Relaxed point defects in CsNaSiAs2 (Fddd)

Each is one defect in a periodic cell, named by the atoms that it adds and removes. Nearby atoms may have rearranged, and its site needn't be the most stable one. Unless it was free, the lattice is the bulk crystal's, which may come from another functional.

As in place of one Cs atom (As33Cs15Na16Si16, charge +1, atomic moments summing to 0.5 μB), loosely relaxed in r2SCAN:
80
Lattice="9.0236 9.0082 0 4.5118 -13.5123 0 0 -4.5041 -14.7815" pbc="T T T"
Na 1.108 -7.817 -14.759
Na 5.661 -3.367 -14.769
Na 7.881 -10.101 -14.696
Si 12.378 -10.075 -14.682
Na 3.37 -5.563 -14.697
Si 5.655 1.163 -14.687
Na 5.642 -12.359 -14.634
Na 12.371 -5.619 -14.619
Si 1.106 -3.369 -14.649
Si 3.501 -1.101 -14.612
As 5.965 -5.934 -13.515
As 10.423 -1.402 -13.5
As 5.289 -9.774 -13.441
As 9.779 -5.299 -13.439
As 5.471 -0.818 -13.353
As 10.425 -10.402 -13.336
As 0.78 -5.267 -13.27
As 5.93 -14.925 -13.191
Cs 3.399 -7.479 -11.266
Cs 8.087 1.032 -11.156
Cs 3.363 -12.212 -11.066
Cs 7.797 -7.919 -11.086
Cs 7.519 -3.414 -11.11
As 1.723 -2.675 -11.07
Cs 11.828 -8.012 -11.026
Cs 8.009 -12.54 -10.935
As 5.489 -15.014 -8.991
As 1.588 -5.352 -8.886
As 10.379 -5.409 -8.865
As 9.892 -1.462 -8.844
As 6.022 -9.898 -8.666
As 5.469 -6.023 -8.711
As 6.087 -0.801 -8.746
As 9.904 -10.444 -8.647
Si 12.348 -5.693 -7.6
Na 3.526 -1.217 -7.58
Na 3.422 -10.16 -7.45
Si 1.29 -3.459 -7.528
Na 5.738 -3.413 -7.505
Si 10.18 -3.416 -7.515
Na 10.247 1.107 -7.492
Na 8.032 3.354 -7.487
Na 5.717 -12.468 -7.445
Si 3.49 -5.677 -7.441
Si 8.01 -1.122 -7.403
Si 5.746 1.095 -7.355
Si 7.948 -10.199 -7.302
Si 5.713 -7.945 -7.327
Na 10.176 -7.925 -7.292
Na 7.937 -5.701 -7.296
As 12.161 -3.798 -6.218
As 8.379 5.972 -6.227
As 3.165 -3.698 -6.117
As 8.308 -3.1 -6.075
As 3.718 -7.611 -6.037
As 7.735 0.836 -6.037
As 3.731 1.284 -6.047
As 7.64 -8.254 -5.919
Cs 5.648 -1.196 -3.807
Cs 5.499 -10.132 -3.693
Cs 10.053 -5.542 -3.668
Cs 1.264 -1.153 -3.676
Cs 10.236 -1.05 -3.724
Cs 5.648 3.336 -3.701
Cs 10.19 3.311 -3.729
Cs 5.687 -5.681 -3.606
As 3.634 -3.625 -1.373
As 7.603 -3.109 -1.424
As 8.199 0.834 -1.428
As 3.141 -7.632 -1.315
As 12.741 -3.631 -1.26
As 7.565 6.036 -1.307
As 8.186 -8.194 -1.209
As 3.011 1.54 -1.217
Si 5.63 -3.365 -0.064
Si 7.895 -1.13 -0.089
Na 7.916 3.396 -0.112
Si 3.364 -5.607 -0.034
Na 10.116 -3.36 -0.007
Si 10.136 1.128 -0.032

As in place of one Cs atom (As33Cs15Na16Si16, charge -1, atomic moments summing to 0.4 μB), loosely relaxed in r2SCAN:
80
Lattice="9.0236 9.0082 0 4.5118 -13.5123 0 0 -4.5041 -14.7815" pbc="T T T"
Si 3.406 -10.11 -14.767
Na 10.162 -7.86 -14.778
Si 10.169 -3.375 -14.755
Na 7.886 -10.131 -14.726
Na 5.622 -3.391 -14.691
Na 5.718 -12.387 -14.573
Na 12.431 -5.703 -14.611
Na 3.421 -5.513 -14.641
As 0.751 -5.331 -13.603
As 5.371 -0.756 -13.551
As 10.486 -10.438 -13.523
As 10.407 -1.344 -13.521
As 6.134 -15.151 -13.389
As 5.309 -9.782 -13.359
As 6.031 -5.969 -13.448
As 9.833 -5.289 -13.364
As 3.062 -3.012 -12.064
Cs 3.3 -7.153 -11.326
Cs 7.957 1.035 -11.157
Cs 8.014 -8.036 -11.099
Cs 7.259 -3.386 -11.08
Cs 3.257 -12.138 -10.994
Cs 12.657 -7.964 -10.953
Cs 7.855 -12.937 -10.824
As 9.852 -10.483 -8.717
As 5.982 -9.853 -8.675
As 1.468 -5.307 -8.693
As 10.487 -5.346 -8.69
As 9.788 -1.483 -8.747
As 5.983 -0.822 -8.656
As 5.342 -14.907 -8.612
As 5.345 -5.971 -8.646
Na 3.371 -10.138 -7.445
Na 10.166 -7.909 -7.395
Na 7.91 -5.644 -7.391
Na 5.611 -3.398 -7.372
Si 10.144 -3.4 -7.354
Na 10.16 1.105 -7.429
Na 7.914 3.356 -7.376
Na 5.654 -12.376 -7.29
Si 7.924 -10.156 -7.33
Si 5.657 -7.916 -7.315
Si 3.388 -5.65 -7.319
Si 12.408 -5.636 -7.298
Si 1.136 -3.381 -7.318
Na 3.413 -1.173 -7.348
Si 7.91 -1.137 -7.315
Si 5.679 1.12 -7.317
As 7.633 -8.187 -5.982
As 3.669 -7.632 -5.983
As 12.096 -3.651 -5.986
As 8.191 -3.102 -5.985
As 7.643 0.829 -5.963
As 3.722 1.404 -5.973
As 8.184 5.886 -5.983
As 3.08 -3.706 -5.944
Cs 10.002 -5.604 -3.768
Cs 5.526 -10.082 -3.725
Cs 5.714 -5.623 -3.695
Cs 10.255 -1.162 -3.676
Cs 1.188 -1.137 -3.734
Cs 10.161 3.249 -3.65
Cs 5.725 3.423 -3.732
Cs 5.57 -1.086 -3.637
As 12.664 -3.595 -1.497
As 3.121 1.434 -1.515
As 7.551 5.965 -1.549
As 8.12 -8.14 -1.429
As 7.634 -3.103 -1.382
As 8.229 0.814 -1.357
As 3.716 -3.651 -1.343
As 3.197 -7.663 -1.218
Si 12.36 -5.597 -0.186
Na 1.1 -3.332 -0.165
Si 1.133 1.058 -0.184
Si 10.144 -7.829 -0.141
Si 3.486 3.373 -0.145
Na 7.883 3.418 -0.13
Si 5.678 -3.388 -0.006
Si 7.947 -1.144 -0.019

As in place of one Na atom (As33Cs16Na15Si16, charge +2), loosely relaxed in r2SCAN:
80
Lattice="9.0236 9.0082 0 4.5118 -13.5123 0 0 -4.5041 -14.7815" pbc="T T T"
Si 7.93 -5.458 -14.775
Si 5.766 -7.763 -14.659
Na 7.784 -1.157 -14.656
Si 5.499 1.01 -14.692
Na 5.666 -12.483 -14.621
Na 10.109 -7.798 -14.632
Na 3.489 -5.582 -14.628
As 0.789 -5.802 -13.671
As 10.484 -0.984 -13.644
As 5.896 -15.269 -13.455
As 9.891 -5.024 -13.453
As 10.355 -10.478 -13.438
As 5.431 -9.801 -13.428
As 6.044 -5.825 -13.318
As 5.226 -0.923 -13.341
Cs 7.779 -12.361 -10.975
Cs 3.301 -12.271 -10.99
Cs 12.495 -8.004 -11.02
Cs 8.036 -7.876 -10.962
Cs 3.363 -7.809 -11.048
Cs 7.913 1.06 -11.036
Cs 7.726 -3.52 -10.844
Cs 3.572 -3.231 -10.85
As 5.937 -9.825 -8.754
As 1.443 -5.314 -8.769
As 9.84 -1.43 -8.776
As 5.332 -14.922 -8.743
As 9.859 -10.423 -8.748
As 5.35 -5.905 -8.715
As 10.45 -5.355 -8.738
As 5.917 -0.851 -8.717
Na 5.633 -12.378 -7.387
Na 3.377 -10.126 -7.426
Si 7.894 -10.128 -7.402
Si 5.635 -7.879 -7.391
Na 10.155 -7.888 -7.366
Si 3.379 -5.63 -7.388
Na 7.9 -5.632 -7.36
Si 12.406 -5.625 -7.388
Si 1.123 -3.371 -7.397
Si 10.155 -3.38 -7.41
Na 3.366 -1.127 -7.358
Si 7.896 -1.124 -7.402
Si 5.639 1.13 -7.403
Na 10.15 1.132 -7.44
Na 7.903 3.389 -7.419
Na 5.637 -3.379 -7.3
As 3.666 -7.595 -6.054
As 12.105 -3.659 -6.055
As 7.609 0.844 -6.074
As 3.681 1.427 -6.061
As 7.585 -8.181 -6.04
As 3.055 -3.692 -6.02
As 8.216 -3.07 -6.044
As 8.202 5.936 -6.034
Cs 5.569 -10.169 -3.795
Cs 10.108 -5.665 -3.806
Cs 5.636 -5.606 -3.768
Cs 5.584 -1.098 -3.802
Cs 10.218 -1.083 -3.798
Cs 5.692 3.384 -3.808
Cs 9.996 3.367 -3.76
Cs 1.242 -1.154 -3.735
As 8.181 0.945 -1.456
As 3.092 1.3 -1.469
As 8.115 -8.32 -1.31
As 3.172 -7.488 -1.325
As 12.606 -3.779 -1.33
As 3.78 -3.516 -1.299
As 7.643 -2.945 -1.302
As 7.467 5.769 -1.338
As 1.15 -3.392 -0.402
Si 1.136 0.927 -0.178
Si 10.135 1.316 -0.161
Si 12.213 -5.752 -0.075
Na 7.889 -5.637 -0.149
Si 3.57 -5.531 -0.053
Na 5.637 1.131 -0.059
Na 12.405 -1.135 -0.035
Si 3.337 3.2 -0.002

As in place of one Na atom (As33Cs16Na15Si16, charge -2), relaxed in r2SCAN:
80
Lattice="9.0236 9.0082 0 4.5118 -13.5123 0 0 -4.5041 -14.7815" pbc="T T T"
Si 10.192 -12.271 -14.764
Si 5.599 -8.005 -14.779
Si 7.818 -5.691 -14.762
Na 5.631 -3.396 -14.769
Si 3.459 -1.066 -14.762
Si 5.633 -16.748 -14.655
Si 3.366 -10.298 -14.698
Na 7.889 -10.132 -14.729
Si 12.409 -9.939 -14.685
Si 10.149 -3.511 -14.652
Na 12.402 -5.619 -14.491
As 5.788 -5.974 -13.513
As 5.492 -0.801 -13.513
As 10.405 -10.322 -13.353
As 5.368 -9.937 -13.352
As 6.054 -14.803 -13.329
As 9.73 -5.457 -13.325
As 0.707 -5.063 -13.218
As 10.574 -1.69 -13.21
Cs 3.166 -7.825 -11.424
Cs 8.108 1.089 -11.422
Cs 7.976 -12.36 -11.205
Cs 7.808 -7.913 -11.191
Cs 3.415 -3.498 -11.204
Cs 7.847 -3.25 -11.231
Cs 3.688 -12.379 -10.905
Cs 12.119 -7.89 -10.891
As 5.305 -6.002 -8.809
As 6.015 -0.744 -8.797
As 5.361 -14.913 -8.708
As 9.841 -10.429 -8.704
As 5.973 -9.876 -8.693
As 1.428 -5.347 -8.736
As 10.448 -5.341 -8.714
As 9.843 -1.435 -8.731
Na 5.666 -3.372 -7.545
Na 3.383 -10.131 -7.399
Si 5.636 -7.907 -7.387
Na 7.863 -5.655 -7.448
Si 3.395 -5.64 -7.414
Si 12.41 -5.637 -7.37
Si 1.154 -3.376 -7.401
Si 10.136 -3.386 -7.379
Na 3.448 -1.074 -7.448
Si 7.901 -1.121 -7.376
Si 5.669 1.141 -7.354
Na 10.147 1.116 -7.381
Na 7.902 3.343 -7.377
Na 5.681 -12.388 -7.261
Si 7.912 -10.141 -7.322
Na 10.129 -7.895 -7.31
As 3.158 -3.638 -6.123
As 8.207 5.899 -6.064
As 7.567 -8.18 -5.987
As 3.69 -7.586 -6.034
As 12.089 -3.673 -6.025
As 8.164 -3.1 -6.046
As 7.591 0.791 -5.97
As 3.752 1.442 -5.947
Cs 1.083 -1.022 -3.787
Cs 10.24 3.298 -3.838
Cs 5.785 -5.657 -3.74
Cs 9.978 -5.563 -3.701
Cs 10.197 -1.111 -3.607
Cs 5.542 -10.111 -3.543
Cs 5.444 -1.138 -3.544
Cs 5.859 3.334 -3.456
As 8.234 -8.13 -1.356
As 3.719 -3.977 -1.399
As 7.559 -3.127 -1.364
As 7.569 6.265 -1.399
As 3.038 -7.729 -1.297
As 12.738 -3.508 -1.292
As 8.196 0.798 -1.26
As 3.076 1.453 -1.263
As 1.062 -3.394 -1.189
Na 5.651 -7.892 -0.052
Na 10.13 -3.35 -0.05
Na 2.943 -1.403 -0.111
Na 8.297 3.621 -0.094

As in place of one Na atom (As33Cs16Na15Si16, charge +1, atomic moments summing to 0.5 μB), loosely relaxed in r2SCAN:
80
Lattice="9.0236 9.0082 0 4.5118 -13.5123 0 0 -4.5041 -14.7815" pbc="T T T"
Na 5.656 -12.464 -14.753
Na 12.4 -5.655 -14.777
Si 10.089 -12.398 -14.727
Na 3.482 -5.532 -14.732
Na 7.888 -1.119 -14.729
Si 5.665 -7.855 -14.64
As 0.846 -5.463 -13.604
As 9.839 -5.287 -13.45
As 10.457 -1.388 -13.516
As 5.931 -15.069 -13.45
As 10.413 -10.402 -13.421
As 5.346 -9.88 -13.405
As 5.298 -0.84 -13.389
As 5.97 -5.894 -13.339
Cs 12.423 -7.946 -11.068
Cs 3.288 -7.823 -11.118
Cs 7.965 1.05 -11.142
Cs 7.784 -12.382 -11.022
Cs 3.381 -12.34 -11.029
Cs 8.026 -7.878 -11.016
Cs 7.804 -3.458 -10.974
Cs 3.52 -3.288 -10.959
As 9.851 -10.424 -8.758
As 5.941 -9.828 -8.758
As 1.438 -5.313 -8.762
As 10.453 -5.344 -8.751
As 9.845 -1.421 -8.763
As 5.33 -14.934 -8.749
As 5.336 -5.916 -8.741
As 5.933 -0.832 -8.742
Na 5.635 -12.387 -7.389
Na 3.38 -10.125 -7.428
Si 7.893 -10.127 -7.405
Si 5.635 -7.878 -7.402
Na 10.149 -7.883 -7.381
Si 3.381 -5.632 -7.393
Na 7.894 -5.625 -7.388
Si 12.404 -5.625 -7.394
Si 1.121 -3.373 -7.391
Si 10.153 -3.378 -7.41
Na 3.372 -1.126 -7.369
Si 7.896 -1.118 -7.404
Si 5.641 1.134 -7.41
Na 10.147 1.146 -7.413
Na 7.894 3.385 -7.421
Na 5.639 -3.369 -7.34
As 3.679 -7.589 -6.051
As 12.1 -3.668 -6.053
As 7.601 0.845 -6.065
As 3.687 1.429 -6.061
As 7.585 -8.175 -6.046
As 3.062 -3.692 -6.023
As 8.21 -3.07 -6.048
As 8.195 5.937 -6.036
Cs 5.547 -10.173 -3.798
Cs 10.096 -5.657 -3.752
Cs 5.598 -1.091 -3.779
Cs 10.24 -1.07 -3.797
Cs 5.686 3.396 -3.769
Cs 5.653 -5.632 -3.716
Cs 1.223 -1.203 -3.658
Cs 10.013 3.436 -3.643
As 3.127 -7.6 -1.392
As 12.648 -3.7 -1.4
As 8.184 0.833 -1.398
As 3.101 1.421 -1.439
As 8.175 -8.21 -1.337
As 7.515 -3.064 -1.327
As 7.55 5.881 -1.31
As 3.637 -3.617 -1.227
Si 5.641 -12.412 -0.147
Si 12.304 -5.641 -0.055
As 1.288 -3.268 -0.074
Si 10.152 1.117 -0.08
Si 3.435 -5.695 0
Na 7.874 -5.636 -0.009
Na 10.093 -3.348 -0.013
Si 7.876 -1.094 -0.004
Na 5.654 1.155 -0.012
Si 3.378 3.334 -0.007

As in place of one Na atom (As33Cs16Na15Si16, charge -1, atomic moments summing to 0.4 μB), loosely relaxed in r2SCAN:
80
Lattice="9.0236 9.0082 0 4.5118 -13.5123 0 0 -4.5041 -14.7815" pbc="T T T"
Si 7.932 -14.594 -14.768
Na 7.893 -10.11 -14.754
Si 7.86 -5.641 -14.776
Si 10.154 -3.404 -14.767
Si 5.605 -16.75 -14.659
Si 10.166 -12.325 -14.666
Na 10.14 -7.815 -14.733
Si 12.391 -9.925 -14.599
Na 12.398 -5.559 -14.592
As 5.855 -5.968 -13.499
As 5.998 -14.776 -13.372
As 5.336 -9.876 -13.432
As 9.778 -5.312 -13.365
As 10.514 -1.467 -13.428
As 5.401 -0.835 -13.427
As 10.373 -10.341 -13.323
As 0.724 -5.067 -13.21
Cs 8.118 1.064 -11.392
Cs 3.243 -7.817 -11.295
Cs 3.392 -3.397 -11.152
Cs 7.886 -12.351 -11.108
Cs 7.868 -7.882 -11.131
Cs 7.765 -3.326 -11.137
Cs 3.515 -12.358 -11.022
Cs 12.143 -7.862 -10.868
As 5.331 -5.973 -8.784
As 9.85 -1.451 -8.766
As 5.998 -0.771 -8.806
As 5.343 -14.921 -8.725
As 9.854 -10.415 -8.711
As 5.96 -9.874 -8.722
As 1.437 -5.334 -8.733
As 10.462 -5.345 -8.723
Na 5.666 -3.368 -7.488
Na 3.382 -10.141 -7.405
Si 7.908 -10.149 -7.352
Si 5.644 -7.909 -7.398
Na 7.895 -5.657 -7.417
Si 3.4 -5.636 -7.407
Si 12.416 -5.632 -7.361
Si 1.157 -3.37 -7.389
Si 10.148 -3.39 -7.388
Na 3.425 -1.106 -7.442
Si 7.907 -1.127 -7.407
Si 5.665 1.133 -7.386
Na 10.159 1.109 -7.41
Na 7.911 3.359 -7.379
Na 5.654 -12.402 -7.286
Na 10.156 -7.888 -7.29
As 3.142 -3.654 -6.085
As 8.189 -3.089 -6.053
As 7.573 -8.201 -6
As 3.698 -7.592 -6.049
As 12.087 -3.679 -6.011
As 7.602 0.799 -6.02
As 3.73 1.416 -5.996
As 8.233 5.926 -6.017
Cs 5.842 -5.657 -3.816
Cs 10.182 3.256 -3.843
Cs 5.519 -10.152 -3.624
Cs 10.134 -5.584 -3.611
Cs 1.224 -1.226 -3.575
Cs 10.204 -1.159 -3.634
Cs 5.551 -1.143 -3.636
Cs 5.785 3.319 -3.599
As 3.836 -3.832 -1.502
As 3.074 -7.65 -1.381
As 7.644 -3.087 -1.365
As 8.286 -8.142 -1.343
As 12.701 -3.545 -1.28
As 8.182 0.813 -1.338
As 3.039 1.439 -1.268
As 7.658 6.165 -1.209
As 9.978 5.305 -0.855
Na 5.668 -7.849 -0.103
Si 3.406 -5.677 -0.068
Na 7.97 3.408 -0.066
Si 5.668 -3.442 -0.044
Na 2.972 -1.451 -0.025
Na 5.58 1.074 -0.008

Cs in place of one As atom (As31Cs17Na16Si16, charge +2), loosely relaxed in r2SCAN:
80
Lattice="9.0236 9.0082 0 4.5118 -13.5123 0 0 -4.5041 -14.7815" pbc="T T T"
Si 5.782 -7.709 -14.776
Si 12.34 -10.147 -14.732
Si 3.538 -9.953 -14.74
Na 8.012 -1.029 -14.687
Si 5.751 1.139 -14.69
Na 10.17 -7.856 -14.617
Si 7.839 -14.242 -14.339
As 6.046 -5.695 -13.505
As 10.093 -5.227 -13.531
As 5.499 -9.683 -13.424
As 0.81 -5.187 -13.437
As 10.594 -1.275 -13.412
As 10.498 -10.405 -13.305
As 5.492 -0.751 -13.262
Cs 4.771 -15.071 -12.572
Cs 3.302 -7.759 -11.214
Cs 7.966 -3.425 -11.195
Cs 7.943 -12.16 -11.06
Cs 7.815 -7.794 -11.073
Cs 7.998 0.907 -11.063
Cs 3.761 -3.389 -10.955
Cs 3.314 -11.993 -10.765
Cs 12.045 -8.481 -10.519
As 5.311 -15.029 -8.938
As 5.327 -6.025 -8.776
As 1.432 -5.436 -8.846
As 10.414 -5.427 -8.844
As 5.948 -9.905 -8.692
As 9.813 -1.483 -8.73
As 5.932 -0.904 -8.7
As 9.846 -10.512 -8.557
Na 5.632 -12.507 -7.484
Na 7.874 -5.725 -7.455
Si 12.391 -5.705 -7.533
Si 1.128 -3.457 -7.533
Si 10.123 -3.488 -7.451
Na 3.345 -1.198 -7.494
Na 3.357 -10.176 -7.385
Si 5.627 -7.944 -7.375
Si 3.364 -5.717 -7.446
Na 5.635 -3.481 -7.392
Si 7.873 -1.223 -7.363
Na 10.136 1.058 -7.41
Si 7.861 -10.219 -7.291
Na 10.112 -7.919 -7.298
Si 5.614 1.006 -7.3
Na 7.934 3.255 -7.271
As 12.099 -3.784 -6.151
As 8.229 5.885 -6.168
As 3.039 -3.748 -6.14
As 8.185 -3.217 -6.074
As 7.568 -8.222 -5.993
As 3.662 -7.623 -6.039
As 7.59 0.718 -5.98
As 3.618 1.28 -5.984
Cs 5.492 -10.324 -4.027
Cs 1.234 -1.252 -3.888
Cs 10.015 -1.107 -3.863
Cs 10.049 -5.685 -3.751
Cs 5.55 -1.324 -3.825
Cs 5.686 3.379 -3.801
Cs 5.706 -5.679 -3.698
Cs 10.108 3.354 -3.691
As 12.571 -3.817 -1.547
As 8.389 -8.158 -1.3
As 3.249 -7.393 -1.329
As 3.809 -3.509 -1.317
As 7.738 -2.939 -1.34
As 8.331 1.002 -1.341
As 7.67 5.969 -1.31
As 2.833 1.874 -1.178
Na 12.151 -1.089 -0.815
Si 1.037 0.715 -0.469
Na 5.805 -7.682 -0.109
Na 8.026 -5.549 -0.055
Na 5.641 1.381 -0.138
Na 1.231 -3.254 -0.043
Si 8.051 -0.961 -0.033
Na 3.497 -0.928 -0.038
Si 10.304 1.294 -0.002

Cs in place of one As atom (As31Cs17Na16Si16, charge +4), loosely relaxed in r2SCAN:
80
Lattice="9.0236 9.0082 0 4.5118 -13.5123 0 0 -4.5041 -14.7815" pbc="T T T"
Si 5.627 -7.894 -14.752
Si 7.896 -5.635 -14.767
Na 10.123 1.128 -14.753
Si 3.359 -10.129 -14.734
Na 7.911 -10.07 -14.676
Na 10.055 -7.942 -14.68
Si 10.132 -3.374 -14.731
Na 7.856 -1.138 -14.701
Si 10.133 -12.313 -14.623
Si 12.261 -10.182 -14.645
As 9.927 -5.382 -13.466
As 5.353 -9.91 -13.438
As 5.898 -5.893 -13.442
As 0.752 -5.199 -13.354
As 10.417 -1.407 -13.396
As 5.143 -0.838 -13.339
As 10.408 -10.447 -13.197
Cs 5.682 -14.918 -12.379
Cs 3.415 -7.911 -11.067
Cs 8.031 -3.439 -11.088
Cs 7.848 -7.732 -10.994
Cs 8.142 1.075 -10.89
Cs 3.306 -12.063 -10.822
Cs 7.997 -12.094 -10.764
Cs 3.956 -3.615 -10.772
Cs 11.998 -8.156 -10.604
As 5.341 -14.944 -8.891
As 1.472 -5.356 -8.832
As 10.431 -5.348 -8.777
As 5.982 -9.827 -8.651
As 5.399 -5.97 -8.695
As 9.868 -1.411 -8.735
As 5.971 -0.819 -8.734
As 9.922 -10.37 -8.512
Na 5.654 -12.423 -7.464
Si 12.42 -5.619 -7.486
Si 1.167 -3.382 -7.51
Na 3.39 -1.145 -7.496
Na 3.38 -10.103 -7.387
Si 3.397 -5.648 -7.418
Na 7.914 -5.64 -7.383
Si 10.163 -3.389 -7.421
Si 7.921 -1.132 -7.384
Na 10.187 1.126 -7.389
Si 7.908 -10.134 -7.265
Si 5.667 -7.885 -7.311
Na 5.69 -3.38 -7.349
Si 5.662 1.097 -7.319
Na 8.005 3.362 -7.302
Na 10.146 -7.821 -7.25
As 3.085 -3.672 -6.126
As 12.14 -3.688 -6.118
As 8.229 -3.094 -6.053
As 8.277 5.968 -6.128
As 3.677 -7.558 -6.013
As 7.64 0.807 -6.016
As 3.659 1.34 -6.013
As 7.603 -8.165 -5.93
Cs 5.367 -10.214 -4.101
Cs 1.347 -1.162 -3.964
Cs 5.837 3.401 -3.997
Cs 10.067 -5.619 -3.909
Cs 5.686 -5.47 -3.828
Cs 5.64 -1.221 -3.79
Cs 10.068 -1.013 -3.794
Cs 10.177 3.359 -3.712
As 8.381 -8.046 -1.512
As 12.514 -3.92 -1.533
As 2.737 1.713 -1.379
As 3.063 -7.584 -1.303
As 3.651 -3.664 -1.29
As 7.584 -3.094 -1.314
As 8.165 0.855 -1.283
As 7.514 5.935 -1.243
Na 12.175 -1.223 -0.459
Na 5.702 -7.674 -0.441
Si 0.89 0.715 -0.358
Si 3.72 3.556 -0.337
Na 5.595 1.095 -0.075
Na 3.377 -1.114 -0.003

Cs in place of one As atom (As31Cs17Na16Si16, charge +3, atomic moments summing to 0.4 μB), loosely relaxed in r2SCAN:
80
Lattice="9.0236 9.0082 0 4.5118 -13.5123 0 0 -4.5041 -14.7815" pbc="T T T"
Si 5.786 -7.731 -14.776
Si 10.307 -3.225 -14.771
Si 12.329 -10.153 -14.676
Si 3.53 -9.97 -14.742
Na 8.007 -1.049 -14.675
Si 8.021 -14.329 -14.64
Na 10.173 -7.864 -14.597
Si 5.725 1.178 -14.624
As 6.051 -5.721 -13.495
As 10.11 -5.247 -13.524
As 5.501 -9.72 -13.434
As 0.81 -5.172 -13.385
As 10.586 -1.282 -13.411
As 5.412 -0.787 -13.262
As 10.488 -10.407 -13.234
Cs 4.866 -14.928 -12.547
Cs 3.329 -7.777 -11.207
Cs 7.992 -3.469 -11.162
Cs 7.81 -7.79 -11.051
Cs 7.933 -12.152 -10.972
Cs 8.034 0.933 -10.972
Cs 3.77 -3.453 -10.852
Cs 3.298 -11.956 -10.734
Cs 12.024 -8.404 -10.503
As 5.316 -15.018 -8.936
As 5.324 -6.029 -8.763
As 1.416 -5.444 -8.844
As 10.411 -5.415 -8.842
As 5.949 -9.893 -8.682
As 9.804 -1.472 -8.722
As 5.919 -0.899 -8.701
As 9.851 -10.494 -8.546
Na 5.635 -12.493 -7.494
Na 7.869 -5.719 -7.463
Si 12.391 -5.693 -7.536
Si 1.125 -3.457 -7.539
Na 3.342 -1.195 -7.488
Na 3.35 -10.163 -7.394
Si 5.625 -7.939 -7.362
Si 3.352 -5.718 -7.446
Na 5.631 -3.478 -7.389
Si 10.12 -3.478 -7.449
Si 7.862 -1.216 -7.362
Na 10.131 1.061 -7.396
Si 7.861 -10.208 -7.284
Na 10.105 -7.905 -7.299
Si 5.606 1.015 -7.3
Na 7.935 3.26 -7.279
As 12.106 -3.765 -6.161
As 8.226 5.893 -6.178
As 3.036 -3.744 -6.147
As 8.178 -3.212 -6.078
As 7.569 -8.212 -5.982
As 3.652 -7.62 -6.038
As 7.58 0.726 -5.983
As 3.611 1.285 -5.984
Cs 5.438 -10.31 -4.09
Cs 1.262 -1.233 -3.948
Cs 10.006 -1.078 -3.894
Cs 5.723 3.371 -3.885
Cs 10.043 -5.658 -3.836
Cs 5.569 -1.355 -3.845
Cs 5.682 -5.638 -3.743
Cs 10.129 3.325 -3.718
As 12.575 -3.868 -1.537
As 8.417 -8.091 -1.364
As 3.243 -7.415 -1.327
As 3.801 -3.515 -1.306
As 7.748 -2.958 -1.336
As 8.336 0.984 -1.324
As 7.614 5.968 -1.265
As 2.808 1.829 -1.245
Na 12.119 -1.119 -0.84
Si 0.989 0.728 -0.404
Na 5.808 -7.669 -0.198
Na 5.679 1.302 -0.152
Na 8.031 -5.517 -0.018
Na 1.217 -3.266 -0.04
Na 3.493 -0.958 -0.003
Si 8.06 -0.985 -0.023

Cs in place of one As atom (As31Cs17Na16Si16, charge +1, atomic moments summing to 0.4 μB), loosely relaxed in r2SCAN:
80
Lattice="9.0236 9.0082 0 4.5118 -13.5123 0 0 -4.5041 -14.7815" pbc="T T T"
Na 3.583 -5.51 -14.75
Si 8.076 -5.461 -14.756
Si 12.386 -10.101 -14.713
Si 3.569 -9.951 -14.709
Si 5.828 -7.73 -14.742
Si 10.317 -3.18 -14.725
Na 8.021 -0.998 -14.72
Si 5.734 1.179 -14.741
Si 7.819 -14.272 -14.45
Na 10.186 -7.833 -14.543
As 5.52 -9.688 -13.367
As 6.107 -5.754 -13.416
As 0.832 -5.212 -13.385
As 10.066 -5.176 -13.423
As 10.598 -1.223 -13.405
As 10.503 -10.392 -13.321
As 5.476 -0.728 -13.347
Cs 4.751 -15.207 -12.874
Cs 3.302 -7.784 -11.181
Cs 7.932 -12.197 -11.141
Cs 3.628 -3.376 -11.108
Cs 7.884 -3.391 -11.121
Cs 8.021 0.953 -11.147
Cs 7.872 -7.826 -11.03
Cs 3.302 -12.113 -10.853
Cs 12.028 -8.459 -10.536
As 5.291 -15.024 -8.953
As 5.312 -6.018 -8.761
As 1.421 -5.436 -8.847
As 10.375 -5.443 -8.826
As 5.927 -9.9 -8.719
As 9.824 -1.482 -8.721
As 5.933 -0.884 -8.743
As 9.818 -10.502 -8.607
Na 5.618 -12.495 -7.507
Si 12.369 -5.708 -7.541
Si 1.118 -3.455 -7.548
Na 3.338 -1.194 -7.528
Na 3.362 -10.178 -7.382
Si 5.6 -7.954 -7.373
Si 3.35 -5.708 -7.439
Na 7.849 -5.744 -7.411
Na 5.619 -3.462 -7.41
Si 10.112 -3.49 -7.448
Si 7.862 -1.218 -7.384
Na 10.118 1.068 -7.41
Si 7.839 -10.225 -7.316
Na 10.083 -7.935 -7.255
Si 5.594 1.023 -7.336
Na 7.898 3.254 -7.306
As 12.093 -3.782 -6.155
As 8.212 5.875 -6.199
As 3.03 -3.726 -6.145
As 8.167 -3.21 -6.085
As 7.53 -8.257 -5.984
As 3.644 -7.616 -6.027
As 7.556 0.72 -5.997
As 3.606 1.284 -6.009
Cs 1.129 -1.192 -3.943
Cs 10.025 -1.096 -3.948
Cs 5.578 -10.316 -3.805
Cs 5.759 -5.702 -3.684
Cs 5.481 -1.251 -3.737
Cs 10.119 3.43 -3.661
Cs 10.091 -5.59 -3.641
Cs 5.645 3.317 -3.647
As 12.595 -3.7 -1.433
As 8.357 -8.069 -1.347
As 3.263 -7.388 -1.291
As 3.88 -3.55 -1.316
As 7.772 -2.907 -1.323
As 8.389 0.977 -1.328
As 7.678 6.006 -1.316
As 3.072 1.731 -1.122
Na 11.863 -1.048 -0.905
Si 1.237 0.426 -0.653
Na 1.259 -3.182 -0.102
Na 5.727 1.317 -0.056
Na 5.813 -7.698 -0.042
Na 8.034 -5.517 -0.045
